Relaxed structures: Fm-3m Au(111) on Fm-3m Cs2TeCl6(111)

7 cells of Au(111) on 1 of Cs2TeCl6(111), with [3-1-2] along [10-1]; the film is strained by −4.5% and −4.5% in the plane and +6.0% along its normal. The learned potential PET-MAD placed the film on the substrate, for up to three pairs of terminations. DFT then relaxed up to 6 Å on each side of the interface, with the rest of the substrate held and the rest of the film rigid, and the same atoms of each slab alone.

The interface (35 Au, 24 Cl, 8 Cs and 4 Te atoms), relaxed in r2SCAN+rVV10:
71
Lattice="7.3418 0 0 -3.6709 6.3582 0 0 0 48" pbc="T T F"
Cl 1.823 1.06 6.739
Cl 5.518 1.053 6.743
Cl 3.67 4.254 6.733
Cs 0.005 4.24 6.812
Te 0.003 0.001 8.175
Cl 0.001 2.074 9.684
Cl -1.871 5.323 9.684
Cl 1.874 5.322 9.684
Cs 3.676 2.125 9.753
Cs 0 0 12.738
Cl 3.671 0.037 12.764
Cl 1.868 3.161 12.764
Cl 5.474 3.161 12.764
Te 3.671 2.119 14.236
Cl 1.868 1.078 15.709
Cl 5.474 1.078 15.709
Cs 0 4.239 15.735
Cl 3.671 4.202 15.709
Cs 3.671 2.119 18.732
Cl 0 2.157 18.758
Cl -1.803 5.28 18.758
Cl 1.803 5.28 18.758
Te 0 4.239 20.231
Cs 0 0 21.729
Cl -1.803 3.198 21.703
Cl 1.803 3.198 21.703
Cl 0 6.321 21.703
Cs -0.015 4.241 24.729
Cl 1.772 1.037 24.765
Cl 5.534 1.032 24.76
Cl 3.659 4.293 24.763
Te 7.323 0.003 26.28
Cs 3.651 2.123 27.563
Cl -0.029 2.11 27.716
Cl -1.868 5.316 27.728
Cl 1.828 5.302 27.719
Au 3.915 0.577 31.021
Au -0.806 1.487 30.978
Au 1.817 2.395 31.006
Au 4.44 3.304 31.03
Au -0.28 4.211 30.988
Au 2.341 5.118 30.973
Au -2.377 6.029 30.985
Au 2.331 0.841 33.584
Au 4.957 1.749 33.591
Au 0.234 2.658 33.572
Au 2.856 3.568 33.586
Au -1.861 4.477 33.579
Au 0.761 5.382 33.573
Au 3.381 6.292 33.553
Au 5.454 0.162 36.08
Au 0.734 1.07 36.08
Au 3.356 1.979 36.08
Au -1.364 2.887 36.08
Au 1.258 3.795 36.08
Au 3.88 4.703 36.08
Au -0.839 5.612 36.08
Au 3.887 0.462 38.614
Au 6.509 1.371 38.614
Au 1.789 2.279 38.614
Au 4.412 3.187 38.614
Au -0.308 4.096 38.614
Au 2.314 5.004 38.614
Au -2.406 5.912 38.614
Au 2.315 0.767 41.21
Au 4.937 1.675 41.21
Au 0.217 2.584 41.21
Au 2.839 3.492 41.21
Au -1.881 4.4 41.21
Au 0.741 5.309 41.21
Au 3.363 6.217 41.21

The slab of Fm-3m Cs2TeCl6(111) alone (24 Cl, 8 Cs and 4 Te atoms), relaxed in r2SCAN+rVV10:
36
Lattice="7.3418 0 0 -3.6709 6.3582 0 0 0 34.56" pbc="T T F"
Cl 1.823 1.06 6.788
Cl 5.518 1.053 6.792
Cl 3.67 4.254 6.782
Cs 0.005 4.24 6.861
Te 0.003 0.001 8.224
Cl 0.001 2.074 9.733
Cl -1.871 5.323 9.733
Cl 1.874 5.322 9.733
Cs 3.676 2.125 9.802
Cs 0 0 12.787
Cl 3.671 0.037 12.813
Cl 1.868 3.161 12.813
Cl 5.474 3.161 12.813
Te 3.671 2.119 14.285
Cl 1.868 1.078 15.758
Cl 5.474 1.078 15.758
Cs 0 4.239 15.784
Cl 3.671 4.202 15.758
Cs 3.671 2.119 18.781
Cl 0 2.157 18.808
Cl -1.803 5.28 18.808
Cl 1.803 5.28 18.808
Te 0 4.239 20.28
Cs 0 0 21.779
Cl -1.803 3.198 21.752
Cl 1.803 3.198 21.752
Cl 0 6.321 21.752
Cl 1.8 1.045 24.826
Cl 5.547 1.042 24.83
Cs 0.013 4.242 24.764
Cl 3.671 4.288 24.824
Te 0.006 0.004 26.338
Cs 3.675 2.124 27.684
Cl 0.005 2.106 27.777
Cl -1.845 5.308 27.776
Cl 1.852 5.31 27.778

The strained slab of Fm-3m Au(111) alone (35 Au atoms), relaxed in r2SCAN+rVV10:
35
Lattice="7.3418 0 0 -3.6709 6.3582 0 0 0 24" pbc="T T F"
Au 3.938 0.55 6.903
Au -0.782 1.458 6.903
Au 1.84 2.367 6.903
Au 4.462 3.275 6.905
Au -0.258 4.184 6.905
Au 2.365 5.092 6.903
Au -2.355 6 6.904
Au 2.343 0.873 9.493
Au 4.965 1.781 9.493
Au 0.246 2.69 9.494
Au 2.868 3.598 9.493
Au -1.852 4.506 9.494
Au 0.77 5.415 9.493
Au 3.392 6.323 9.493
Au 5.464 0.268 12.007
Au 0.744 1.176 12.007
Au 3.366 2.085 12.007
Au -1.354 2.993 12.007
Au 1.268 3.901 12.007
Au 3.89 4.81 12.007
Au -0.83 5.718 12.007
Au 3.897 0.569 14.54
Au -0.823 1.477 14.54
Au 1.799 2.385 14.54
Au 4.421 3.293 14.54
Au -0.298 4.202 14.54
Au 2.324 5.11 14.54
Au -2.396 6.018 14.54
Au 2.325 0.873 17.137
Au 4.947 1.782 17.137
Au 0.227 2.69 17.137
Au 2.849 3.598 17.137
Au -1.871 4.506 17.137
Au 0.751 5.415 17.137
Au 3.373 6.323 17.137
